Relaxed structures from a DFT study of Sb on Ge's site in Ge (Fd-3m)

They can include metastable forms and reference structures, such as a clean host or a free molecule. Learned potentials proposed many of the starting structures, and made any amorphous part.

A periodic cell (Ge255Sb, charge +1), relaxed in HSE06:
256
Lattice="-11.372 11.372 11.372 11.372 -11.372 11.372 11.372 11.372 -11.372" pbc="T T T"
Ge 9.851 12.694 -9.851
Ge 14.219 8.522 -8.524
Ge 11.389 11.339 -8.496
Ge 8.496 14.232 -8.496
Ge 7.105 7.103 -7.105
Ge 12.792 7.104 -7.106
Ge 9.943 9.932 -7.089
Ge 7.089 12.786 -7.089
Ge 8.53 5.685 -5.686
Ge 14.214 5.684 -5.686
Ge 5.686 8.529 -5.686
Ge 11.374 8.519 -5.676
Ge 8.527 11.37 -5.679
Ge 5.675 14.217 -5.676
Ge 12.791 4.264 -4.264
Ge 4.265 7.108 -4.265
Ge 9.949 7.102 -4.259
Ge 15.632 7.11 -4.267
Ge 7.105 9.948 -4.26
Ge 12.792 9.949 -4.261
Ge 4.258 12.792 -4.259
Ge 9.948 12.791 -4.257
Ge 7.106 15.635 -4.261
Ge 4.266 18.475 -4.266
Ge 8.532 2.843 -2.844
Ge 14.211 2.842 -2.844
Ge 5.692 5.69 -2.847
Ge 11.372 5.683 -2.84
Ge 17.051 5.687 -2.844
Ge 2.847 8.535 -2.847
Ge 8.53 8.529 -2.842
Ge 5.686 11.374 -2.842
Ge 2.84 14.216 -2.84
Ge 2.844 19.894 -2.844
Ge 12.792 1.422 -1.42
Ge 18.463 1.422 -1.421
Ge 4.28 4.264 -1.421
Ge 9.951 4.263 -1.42
Ge 15.629 4.267 -1.424
Ge 1.42 7.123 -1.421
Ge 7.11 7.109 -1.42
Ge 12.792 7.108 -1.421
Ge 9.95 9.95 -1.42
Ge 4.265 9.954 -1.42
Ge 1.42 12.794 -1.42
Ge 7.107 12.793 -1.42
Ge 4.264 15.635 -1.421
Ge 1.423 18.473 -1.424
Ge 8.532 -0.001 0.001
Ge 14.211 -0.001 0
Sb -0.001 2.843 0
Ge 5.699 2.843 0
Ge 11.372 2.843 0
Ge 17.044 2.843 0
Ge 2.875 5.718 -0.017
Ge 8.532 5.687 0
Ge 14.211 5.687 0.001
Ge -0.001 8.542 0
Ge 5.696 8.539 -0.002
Ge 11.372 8.529 0
Ge 2.843 11.375 0
Ge 8.531 11.374 0
Ge -0.001 14.215 0
Ge 5.685 14.215 0
Ge 2.843 17.055 0.001
Ge -0.001 19.888 0
Ge 12.792 -1.422 1.422
Ge 4.28 1.422 1.421
Ge 9.951 1.422 1.421
Ge 15.629 1.419 1.424
Ge 7.114 4.267 1.424
Ge 12.792 4.263 1.421
Ge 18.463 4.264 1.421
Ge -1.421 7.123 1.421
Ge 4.282 7.125 1.429
Ge 9.951 7.108 1.422
Ge 15.633 7.109 1.42
Ge 1.423 9.957 1.424
Ge 7.113 9.956 1.423
Ge -1.421 12.794 1.421
Ge 4.264 12.795 1.422
Ge 1.42 15.635 1.421
Ge -1.424 18.473 1.424
Ge 4.265 18.476 1.421
Ge 1.421 21.306 1.421
Ge 1.52 4.363 1.521
Ge 8.53 -2.843 2.842
Ge 14.214 -2.843 2.841
Ge 5.692 -0.005 2.848
Ge 11.372 0.003 2.841
Ge 17.051 -0.002 2.845
Ge 8.532 2.842 2.844
Ge 14.211 2.843 2.844
Ge 5.692 5.687 2.845
Ge 11.371 5.683 2.841
Ge 17.051 5.69 2.848
Ge -2.848 8.535 2.848
Ge 2.844 8.536 2.845
Ge 8.529 8.529 2.842
Ge 14.213 8.529 2.843
Ge -0.001 11.375 2.844
Ge 5.685 11.373 2.841
Ge -2.841 14.215 2.841
Ge 2.84 14.214 2.841
Ge 8.528 14.214 2.84
Ge 0 17.055 2.844
Ge 5.686 17.056 2.842
Ge -2.845 19.894 2.845
Ge 2.875 2.825 2.876
Ge -0.018 5.718 2.876
Ge 7.105 -4.262 4.261
Ge 12.792 -4.263 4.261
Ge 4.265 -1.422 4.266
Ge 9.949 -1.416 4.259
Ge 15.632 -1.424 4.267
Ge 1.42 1.422 4.281
Ge 7.11 1.423 4.266
Ge 12.792 1.421 4.265
Ge -1.421 4.264 4.281
Ge 4.282 4.272 4.283
Ge 9.951 4.264 4.265
Ge 15.633 4.263 4.266
Ge -4.266 7.108 4.266
Ge 1.428 7.125 4.283
Ge 7.111 7.11 4.267
Ge 12.794 7.102 4.259
Ge 9.951 9.949 4.261
Ge -1.421 9.954 4.266
Ge 4.266 9.954 4.267
Ge -4.26 12.792 4.259
Ge 1.421 12.795 4.265
Ge 7.106 12.795 4.261
Ge -1.422 15.635 4.265
Ge 4.258 15.637 4.259
Ge 14.219 -5.682 5.68
Ge 5.686 -2.844 5.687
Ge 11.374 -2.833 5.676
Ge 2.847 -0.005 5.693
Ge 8.53 0.001 5.686
Ge 14.214 0.002 5.686
Ge -0.001 2.843 5.7
Ge 5.696 2.84 5.696
Ge 11.372 2.843 5.686
Ge -2.848 5.69 5.693
Ge 2.844 5.687 5.693
Ge 8.529 5.684 5.686
Ge 14.213 5.685 5.686
Ge -5.687 8.53 5.687
Ge -0.003 8.539 5.696
Ge 5.685 8.528 5.686
Ge 11.369 8.519 5.676
Ge -2.843 11.374 5.686
Ge 2.841 11.373 5.686
Ge 8.524 11.367 5.68
Ge -5.677 14.217 5.676
Ge -0.001 14.215 5.686
Ge 5.675 14.212 5.676
Ge 9.943 -4.247 7.09
Ge 7.105 -1.418 7.105
Ge 12.792 -1.418 7.106
Ge 4.265 1.423 7.111
Ge 9.95 1.423 7.107
Ge 1.423 4.267 7.115
Ge 7.113 4.265 7.113
Ge 12.793 4.263 7.108
Ge -1.421 7.109 7.111
Ge 4.266 7.11 7.112
Ge 9.951 7.104 7.107
Ge -4.261 9.948 7.106
Ge 7.106 9.95 7.107
Ge 12.8 9.932 7.09
Ge 1.422 9.956 7.113
Ge -7.09 12.786 7.09
Ge -1.421 12.793 7.108
Ge 4.261 12.795 7.107
Ge -4.262 15.635 7.107
Ge 7.089 15.644 7.09
Ge 11.389 -5.654 8.497
Ge 2.842 -2.843 8.531
Ge 8.527 -2.836 8.528
Ge 0 -0.001 8.533
Ge 5.686 0.001 8.531
Ge 11.372 0.003 8.528
Ge -2.844 2.843 8.532
Ge 2.844 2.842 8.533
Ge 8.531 2.842 8.532
Ge -5.687 5.685 8.531
Ge -0.001 5.687 8.532
Ge 5.685 5.684 8.53
Ge 11.371 5.683 8.528
Ge -2.843 8.529 8.531
Ge 2.841 8.529 8.53
Ge 8.524 8.522 8.525
Ge 11.354 11.339 8.497
Ge -5.68 11.37 8.528
Ge -0.001 11.374 8.532
Ge 5.679 11.367 8.525
Ge -8.497 14.232 8.497
Ge 8.496 14.197 8.497
Ge 9.851 -7.008 9.852
Ge 7.089 -4.247 9.944
Ge 4.258 -1.416 9.95
Ge 9.948 -1.415 9.948
Ge -4.26 7.102 9.95
Ge -7.09 9.932 9.944
Ge -9.852 12.695 9.852
Ge -4.258 12.791 9.948
Ge 1.42 1.422 9.952
Ge 7.107 1.423 9.951
Ge -1.421 4.263 9.952
Ge 4.264 4.264 9.952
Ge 9.951 4.263 9.952
Ge 1.421 7.108 9.952
Ge 7.106 7.104 9.952
Ge 4.261 9.949 9.952
Ge 9.951 9.934 9.951
Ge -1.421 9.95 9.951
Ge 8.496 -5.654 11.39
Ge 5.675 -2.833 11.375
Ge 2.84 0.002 11.373
Ge 8.528 0.003 11.373
Ge -0.001 2.843 11.372
Ge 5.686 2.843 11.372
Ge -2.841 5.683 11.373
Ge 2.84 5.683 11.372
Ge 8.528 5.683 11.372
Ge -5.677 8.519 11.375
Ge 0 8.529 11.372
Ge 5.675 8.519 11.37
Ge -8.497 11.339 11.39
Ge 8.496 11.339 11.355
Ge 1.421 -1.422 12.792
Ge 7.106 -1.418 12.792
Ge -1.421 1.422 12.793
Ge 4.264 1.421 12.792
Ge -4.265 4.264 12.792
Ge 1.42 4.263 12.793
Ge 7.107 4.263 12.794
Ge -1.422 7.108 12.792
Ge 4.258 7.102 12.795
Ge -4.262 9.949 12.792
Ge 7.089 9.932 12.801
Ge -0.001 -0.001 14.212
Ge 5.685 0.002 14.215
Ge 2.843 2.843 14.212
Ge 0 5.687 14.212
Ge 5.686 5.685 14.214
Ge 4.266 -1.424 15.633
Ge 1.423 1.419 15.63
Ge -1.424 4.267 15.63
Ge 4.265 4.263 15.633
Ge -0.001 2.843 17.045
Ge 2.844 -0.002 17.052
Ge -2.845 5.687 17.051
Ge -1.421 1.422 18.464
Ge 1.421 4.264 18.464

A periodic cell (Ge255Sb, charge +1), relaxed in r2SCAN:
256
Lattice="-11.352 11.352 11.352 11.352 -11.352 11.352 11.352 11.352 -11.352" pbc="T T T"
Ge 9.831 12.669 -9.831
Ge 14.194 8.507 -8.509
Ge 11.368 11.318 -8.48
Ge 8.48 14.207 -8.48
Ge 7.092 7.091 -7.092
Ge 12.769 7.091 -7.094
Ge 9.925 9.914 -7.076
Ge 7.075 12.764 -7.076
Ge 8.515 5.675 -5.676
Ge 14.189 5.674 -5.676
Ge 5.676 8.515 -5.676
Ge 11.354 8.503 -5.665
Ge 8.512 11.35 -5.669
Ge 5.665 14.193 -5.665
Ge 12.769 4.257 -4.257
Ge 4.257 7.096 -4.258
Ge 9.931 7.089 -4.251
Ge 15.604 7.097 -4.259
Ge 7.092 9.931 -4.253
Ge 12.769 9.932 -4.253
Ge 4.251 12.77 -4.251
Ge 7.093 15.608 -4.253
Ge 4.259 18.443 -4.259
Ge 9.93 12.768 -4.25
Ge 8.517 2.839 -2.839
Ge 14.186 2.837 -2.839
Ge 5.682 5.68 -2.842
Ge 11.352 5.673 -2.835
Ge 17.02 5.678 -2.839
Ge 2.842 8.52 -2.842
Ge 8.515 8.514 -2.837
Ge 5.675 11.354 -2.837
Ge 2.835 14.191 -2.835
Ge 2.839 19.859 -2.839
Ge 12.769 1.42 -1.418
Ge 18.43 1.419 -1.418
Ge 4.273 4.256 -1.418
Ge 9.934 4.256 -1.418
Ge 15.602 4.259 -1.421
Ge 1.418 7.111 -1.418
Ge 7.098 7.096 -1.417
Ge 12.769 7.095 -1.419
Ge 4.258 9.936 -1.417
Ge 9.933 9.933 -1.417
Ge 1.417 12.772 -1.418
Ge 7.094 12.771 -1.417
Ge 4.257 15.607 -1.419
Ge 1.421 18.44 -1.421
Ge 8.517 -0.001 0.001
Ge 14.186 -0.001 0
Sb -0.001 2.838 0
Ge 5.689 2.838 0
Ge 11.351 2.838 0
Ge 17.014 2.838 0
Ge 2.871 5.71 -0.017
Ge 8.517 5.677 0
Ge 14.186 5.677 0.001
Ge -0.001 8.527 0
Ge 5.686 8.525 -0.002
Ge 11.351 8.514 0
Ge 2.838 11.355 0
Ge 8.516 11.355 -0.001
Ge -0.001 14.19 0
Ge 5.675 14.19 0
Ge 2.838 17.025 0.001
Ge -0.001 19.853 0
Ge 12.769 -1.419 1.419
Ge 4.273 1.419 1.419
Ge 9.934 1.42 1.418
Ge 15.602 1.416 1.422
Ge 7.101 4.259 1.422
Ge 12.769 4.256 1.418
Ge 18.43 4.256 1.419
Ge -1.419 7.111 1.419
Ge 4.275 7.114 1.426
Ge 9.934 7.095 1.419
Ge 15.605 7.096 1.418
Ge 1.421 9.94 1.422
Ge 7.1 9.939 1.42
Ge -1.418 12.772 1.418
Ge 4.257 12.772 1.419
Ge 1.417 15.608 1.418
Ge -1.422 18.44 1.422
Ge 4.258 18.443 1.418
Ge 1.418 21.269 1.419
Ge 1.52 4.359 1.521
Ge 8.515 -2.838 2.837
Ge 14.189 -2.838 2.836
Ge 5.682 -0.005 2.843
Ge 11.352 0.003 2.835
Ge 17.02 -0.002 2.84
Ge 8.517 2.837 2.839
Ge 14.186 2.839 2.839
Ge 5.683 5.678 2.84
Ge 11.351 5.673 2.835
Ge 17.021 5.68 2.843
Ge -2.843 8.52 2.843
Ge 2.839 8.521 2.84
Ge 8.514 8.514 2.836
Ge 14.188 8.514 2.837
Ge -0.001 11.355 2.839
Ge 5.675 11.353 2.836
Ge -2.836 14.191 2.835
Ge 2.835 14.189 2.835
Ge 0 17.025 2.839
Ge 5.675 17.026 2.837
Ge -2.84 19.859 2.84
Ge 2.871 2.821 2.872
Ge -0.018 5.71 2.872
Ge 7.092 -4.255 4.253
Ge 12.769 -4.256 4.254
Ge 4.257 -1.42 4.258
Ge 9.931 -1.413 4.251
Ge 15.604 -1.421 4.26
Ge 1.418 1.419 4.273
Ge 7.098 1.42 4.258
Ge 12.769 1.419 4.257
Ge -1.419 4.256 4.273
Ge 4.275 4.264 4.276
Ge 9.934 4.257 4.258
Ge 15.605 4.256 4.258
Ge -4.258 7.096 4.258
Ge 1.426 7.114 4.276
Ge 7.099 7.097 4.26
Ge 12.771 7.089 4.251
Ge -1.418 9.936 4.258
Ge 4.259 9.937 4.26
Ge 9.934 9.932 4.254
Ge -4.252 12.77 4.251
Ge 1.418 12.772 4.257
Ge 7.093 12.772 4.254
Ge -1.419 15.607 4.258
Ge 4.251 15.61 4.251
Ge 14.194 -5.671 5.67
Ge 5.676 -2.839 5.677
Ge 11.354 -2.827 5.665
Ge 2.842 -0.005 5.683
Ge 8.515 0.001 5.676
Ge 14.189 0.002 5.676
Ge -0.001 2.838 5.689
Ge 5.686 2.835 5.687
Ge 11.351 2.838 5.676
Ge -2.843 5.68 5.683
Ge 2.839 5.678 5.683
Ge 8.514 5.674 5.676
Ge 14.188 5.675 5.676
Ge -5.677 8.515 5.677
Ge -0.003 8.525 5.687
Ge 5.675 8.513 5.676
Ge 11.349 8.503 5.666
Ge 8.509 11.347 5.67
Ge -2.838 11.354 5.676
Ge 2.836 11.353 5.676
Ge -5.666 14.193 5.666
Ge -0.001 14.19 5.676
Ge 5.665 14.187 5.665
Ge 9.925 -4.238 7.076
Ge 7.092 -1.415 7.093
Ge 12.769 -1.416 7.094
Ge 4.258 1.42 7.099
Ge 9.933 1.42 7.095
Ge 1.421 4.259 7.102
Ge 7.1 4.258 7.101
Ge 12.77 4.256 7.095
Ge -1.418 7.096 7.099
Ge 4.259 7.097 7.099
Ge 9.934 7.092 7.094
Ge -4.253 9.931 7.093
Ge 1.419 9.939 7.101
Ge 7.094 9.932 7.094
Ge 12.778 9.914 7.076
Ge -7.077 12.764 7.076
Ge -1.418 12.771 7.095
Ge 4.253 12.772 7.094
Ge -4.254 15.608 7.094
Ge 7.075 15.616 7.076
Ge 11.368 -5.642 8.48
Ge 2.837 -2.838 8.516
Ge 8.512 -2.831 8.513
Ge 0 -0.001 8.517
Ge 5.675 0.001 8.516
Ge 11.352 0.003 8.513
Ge -2.84 2.839 8.517
Ge 2.838 2.837 8.517
Ge 8.516 2.837 8.517
Ge -5.677 5.675 8.516
Ge -0.001 5.677 8.517
Ge 5.675 5.674 8.515
Ge 11.351 5.673 8.513
Ge -2.838 8.514 8.516
Ge 2.836 8.514 8.515
Ge 8.509 8.508 8.51
Ge 5.669 11.347 8.51
Ge 11.334 11.318 8.481
Ge -5.669 11.35 8.513
Ge -0.001 11.355 8.517
Ge -8.481 14.207 8.481
Ge 8.48 14.173 8.48
Ge 9.831 -6.993 9.831
Ge -9.832 12.669 9.831
Ge 7.075 -4.238 9.926
Ge 4.251 -1.413 9.932
Ge 9.93 -1.412 9.931
Ge 1.417 1.42 9.934
Ge 7.094 1.42 9.933
Ge -1.418 4.256 9.934
Ge 4.257 4.257 9.935
Ge 9.934 4.256 9.934
Ge -4.252 7.089 9.932
Ge 1.418 7.095 9.935
Ge 7.093 7.091 9.935
Ge -7.077 9.914 9.926
Ge -1.418 9.933 9.933
Ge 4.253 9.932 9.935
Ge 9.933 9.917 9.934
Ge -4.251 12.768 9.931
Ge 5.665 8.503 11.35
Ge 8.48 11.318 11.335
Ge 8.48 -5.642 11.369
Ge 5.665 -2.827 11.355
Ge 2.835 0.003 11.353
Ge 8.512 0.003 11.353
Ge -0.001 2.838 11.352
Ge 5.675 2.838 11.352
Ge -2.836 5.673 11.353
Ge 2.835 5.673 11.351
Ge 8.512 5.673 11.352
Ge -5.666 8.503 11.355
Ge -0.001 8.514 11.352
Ge -8.481 11.318 11.369
Ge 1.418 -1.419 12.77
Ge 7.093 -1.416 12.77
Ge -1.418 1.42 12.77
Ge 4.257 1.419 12.77
Ge -4.258 4.257 12.77
Ge 1.417 4.256 12.77
Ge 7.094 4.255 12.771
Ge -1.419 7.095 12.77
Ge 4.251 7.089 12.772
Ge -4.254 9.932 12.77
Ge 7.075 9.914 12.778
Ge -0.001 -0.001 14.187
Ge 5.675 0.002 14.189
Ge -2.84 2.837 14.187
Ge 2.838 2.839 14.187
Ge 0 5.677 14.187
Ge 5.675 5.675 14.188
Ge 4.259 -1.421 15.605
Ge 1.421 1.417 15.602
Ge -1.422 4.259 15.602
Ge 4.258 4.256 15.606
Ge 2.839 -0.002 17.021
Ge -0.001 2.838 17.015
Ge -2.84 5.678 17.021
Ge -1.419 1.419 18.431
Ge 1.418 4.257 18.431
